Relaxed surfaces of Mg2PtZn (Fm-3m)

Miller indices refer to the conventional cell with roughly a = 6.3 Å. A slab's termination, or an adsorbate's site, needn't be the most stable one. Unless it was free, the lattice is the bulk crystal's, which may come from another functional.

A (110) slab (8 Mg, 4 Pt and 4 Zn atoms), relaxed in RPBE with the first 8 atoms held:
16
Lattice="4.5958 0 0 0 6.4994 0 0 0 21.2136" pbc="T T F"
Zn 0 3.25 5.759
Mg 2.298 1.57 5.85
Mg 2.298 4.929 5.85
Pt 0 0 6.123
Zn 2.298 0 8.208
Mg 0 1.625 8.208
Pt 2.298 3.25 8.208
Mg 0 4.875 8.208
Pt 0 0 10.49
Mg 2.298 1.593 10.487
Mg 2.298 4.906 10.487
Zn 0 3.25 10.579
Pt 2.298 3.25 12.555
Mg 0 1.673 12.883
Mg 0 4.827 12.883
Zn 2.298 0 12.975

A (110) slab with H added as an adsorbate (1 H, 16 Mg, 8 Pt and 8 Zn atoms), relaxed in RPBE with the first 16 atoms held:
33
Lattice="4.5958 6.4994 0 -4.5958 6.4994 0 0 0 21.2136" pbc="T T F"
Zn 0 3.25 5.759
Zn 0 9.749 5.759
Mg -2.298 4.929 5.85
Mg 2.298 4.929 5.85
Mg -2.298 8.069 5.85
Mg 2.298 8.069 5.85
Pt 0 0 6.123
Pt 0 6.499 6.123
Mg 0 1.625 8.208
Pt -2.298 3.25 8.208
Pt 2.298 3.25 8.208
Mg 0 4.875 8.208
Zn -2.298 6.499 8.208
Zn 2.298 6.499 8.208
Mg 0 8.124 8.208
Mg 0 11.374 8.208
Pt -4.429 6.533 10.44
Pt 0.167 6.466 10.44
Mg 2.492 4.882 10.532
Mg -2.138 4.983 10.503
Mg 2.458 8.016 10.503
Mg -2.103 8.117 10.532
Zn 0.2 3.25 10.595
Zn 0.342 9.749 10.598
Pt -2.246 3.25 12.528
Pt -2.258 9.749 12.663
Mg -0.13 1.6 12.881
Mg -0.13 4.899 12.881
Mg 0.283 8.081 12.863
Mg 0.283 11.417 12.863
Zn 2.372 5.869 13.388
Zn -2.224 7.13 13.388
H -1.267 3.25 13.894

A (110) slab with H added as an adsorbate (1 H, 16 Mg, 8 Pt and 8 Zn atoms), relaxed in RPBE with the first 16 atoms held:
33
Lattice="4.5958 6.4994 0 -4.5958 6.4994 0 0 0 21.2136" pbc="T T F"
Zn 0 3.25 5.759
Zn 0 9.749 5.759
Mg -2.298 4.929 5.85
Mg 2.298 4.929 5.85
Mg -2.298 8.069 5.85
Mg 2.298 8.069 5.85
Pt 0 0 6.123
Pt 0 6.499 6.123
Mg 0 1.625 8.208
Pt -2.298 3.25 8.208
Pt 2.298 3.25 8.208
Mg 0 4.875 8.208
Zn -2.298 6.499 8.208
Zn 2.298 6.499 8.208
Mg 0 8.124 8.208
Mg 0 11.374 8.208
Pt 0 0 10.458
Mg -2.298 4.852 10.525
Mg 2.298 5.008 10.502
Pt 0 6.499 10.458
Mg -2.298 7.99 10.502
Mg 2.298 8.147 10.525
Zn 0.12 3.25 10.611
Zn -0.12 9.749 10.611
Pt 2.298 3.25 12.527
Pt -2.298 3.25 12.692
Mg 0.208 1.601 12.895
Mg 0.208 4.899 12.895
Mg -0.208 8.1 12.895
Mg -0.208 11.398 12.895
Zn -2.298 5.889 13.349
Zn 2.298 7.109 13.349
H 2.298 3.25 14.158

A (110) slab (16 Mg, 8 Pt and 8 Zn atoms), relaxed in RPBE with the first 16 atoms held:
32
Lattice="4.5958 6.4994 0 -4.5958 6.4994 0 0 0 21.2136" pbc="T T F"
Zn 0 3.25 5.759
Zn 0 9.749 5.759
Mg -2.298 4.929 5.85
Mg 2.298 4.929 5.85
Mg -2.298 8.069 5.85
Mg 2.298 8.069 5.85
Pt 0 0 6.123
Pt 0 6.499 6.123
Mg 0 1.625 8.208
Pt -2.298 3.25 8.208
Pt 2.298 3.25 8.208
Mg 0 4.875 8.208
Zn -2.298 6.499 8.208
Zn 2.298 6.499 8.208
Mg 0 8.124 8.208
Mg 0 11.374 8.208
Pt -4.477 6.498 10.437
Pt 0.119 6.501 10.437
Mg 2.415 4.864 10.52
Mg -2.175 5.007 10.494
Mg 2.421 7.992 10.494
Mg -2.181 8.135 10.52
Zn 0.242 9.749 10.543
Zn 0.083 3.25 10.628
Pt -2.224 3.25 12.424
Pt -2.279 9.749 12.67
Mg -0.13 1.604 12.904
Mg -0.13 4.895 12.904
Mg 0.259 8.119 12.858
Mg 0.259 11.38 12.858
Zn 2.367 5.975 13.234
Zn -2.229 7.024 13.234

A (110) slab with CO added as an adsorbate (1 C, 16 Mg, 1 O, 8 Pt and 8 Zn atoms), relaxed in RPBE with the first 16 atoms held:
34
Lattice="4.5958 6.4994 0 -4.5958 6.4994 0 0 0 21.2136" pbc="T T F"
Zn 0 3.25 5.759
Zn 0 9.749 5.759
Mg -2.298 4.929 5.85
Mg 2.298 4.929 5.85
Mg -2.298 8.069 5.85
Mg 2.298 8.069 5.85
Pt 0 0 6.123
Pt 0 6.499 6.123
Mg 0 1.625 8.208
Pt -2.298 3.25 8.208
Pt 2.298 3.25 8.208
Mg 0 4.875 8.208
Zn -2.298 6.499 8.208
Zn 2.298 6.499 8.208
Mg 0 8.124 8.208
Mg 0 11.374 8.208
Pt 0 0 10.48
Zn -0.019 3.25 10.534
Mg -2.297 4.918 10.467
Pt 0 6.499 10.48
Mg 2.298 8.081 10.467
Zn 0.02 9.749 10.534
Mg 2.298 4.855 10.563
Mg -2.297 8.143 10.563
Pt -2.298 3.25 12.524
Mg 0.008 1.658 12.84
Mg 0.008 4.841 12.84
Mg -0.007 8.157 12.839
Mg -0.008 11.34 12.84
Pt 2.298 3.249 12.952
Zn -2.298 6.389 12.984
Zn 2.298 6.608 12.985
C -2.297 9.746 14.858
O -2.296 9.744 16.023

A (110) slab with CO added as an adsorbate (1 C, 16 Mg, 1 O, 8 Pt and 8 Zn atoms), relaxed in RPBE with the first 16 atoms held:
34
Lattice="4.5958 6.4994 0 -4.5958 6.4994 0 0 0 21.2136" pbc="T T F"
Zn 0 3.25 5.759
Zn 0 9.749 5.759
Mg -2.298 4.929 5.85
Mg 2.298 4.929 5.85
Mg -2.298 8.069 5.85
Mg 2.298 8.069 5.85
Pt 0 0 6.123
Pt 0 6.499 6.123
Mg 0 1.625 8.208
Pt -2.298 3.25 8.208
Pt 2.298 3.25 8.208
Mg 0 4.875 8.208
Zn -2.298 6.499 8.208
Zn 2.298 6.499 8.208
Mg 0 8.124 8.208
Mg 0 11.374 8.208
Mg -2.304 8.098 10.443
Mg 2.301 8.099 10.443
Mg -2.295 4.903 10.485
Mg 2.292 4.903 10.485
Pt -0.001 6.5 10.487
Zn -0.002 3.264 10.572
Zn -0.001 9.783 10.619
Pt -0.001 12.963 10.609
Pt -2.305 9.706 12.528
Pt 2.302 9.707 12.528
Mg -0.002 1.701 12.895
Mg -0.002 4.84 12.884
Zn -2.304 6.561 12.884
Zn 2.3 6.561 12.882
Mg -0.002 8.16 12.884
Mg -0.001 11.31 12.979
C -0.022 11.684 15.222
O -0.036 11.876 16.355

A (110) slab (16 Mg, 8 Pt and 8 Zn atoms), relaxed in RPBE with the first 16 atoms held:
32
Lattice="4.5958 6.4994 0 -4.5958 6.4994 0 0 0 21.2136" pbc="T T F"
Zn 0 3.25 5.759
Zn 0 9.749 5.759
Mg -2.298 4.929 5.85
Mg 2.298 4.929 5.85
Mg -2.298 8.069 5.85
Mg 2.298 8.069 5.85
Pt 0 0 6.123
Pt 0 6.499 6.123
Mg 0 1.625 8.208
Pt -2.298 3.25 8.208
Pt 2.298 3.25 8.208
Mg 0 4.875 8.208
Zn -2.298 6.499 8.208
Zn 2.298 6.499 8.208
Mg 0 8.124 8.208
Mg 0 11.374 8.208
Pt 0 0 10.491
Mg -2.297 4.906 10.476
Mg 2.298 4.904 10.488
Pt 0 6.499 10.491
Mg -2.297 8.095 10.488
Mg 2.298 8.093 10.476
Zn -0.003 3.25 10.566
Zn 0.005 9.749 10.565
Pt -2.298 3.25 12.543
Pt 2.298 3.25 12.557
Mg 0.009 1.672 12.89
Mg 0.009 4.828 12.89
Zn -2.298 6.473 12.942
Zn 2.298 6.526 12.942
Mg -0.009 8.171 12.89
Mg -0.009 11.327 12.89
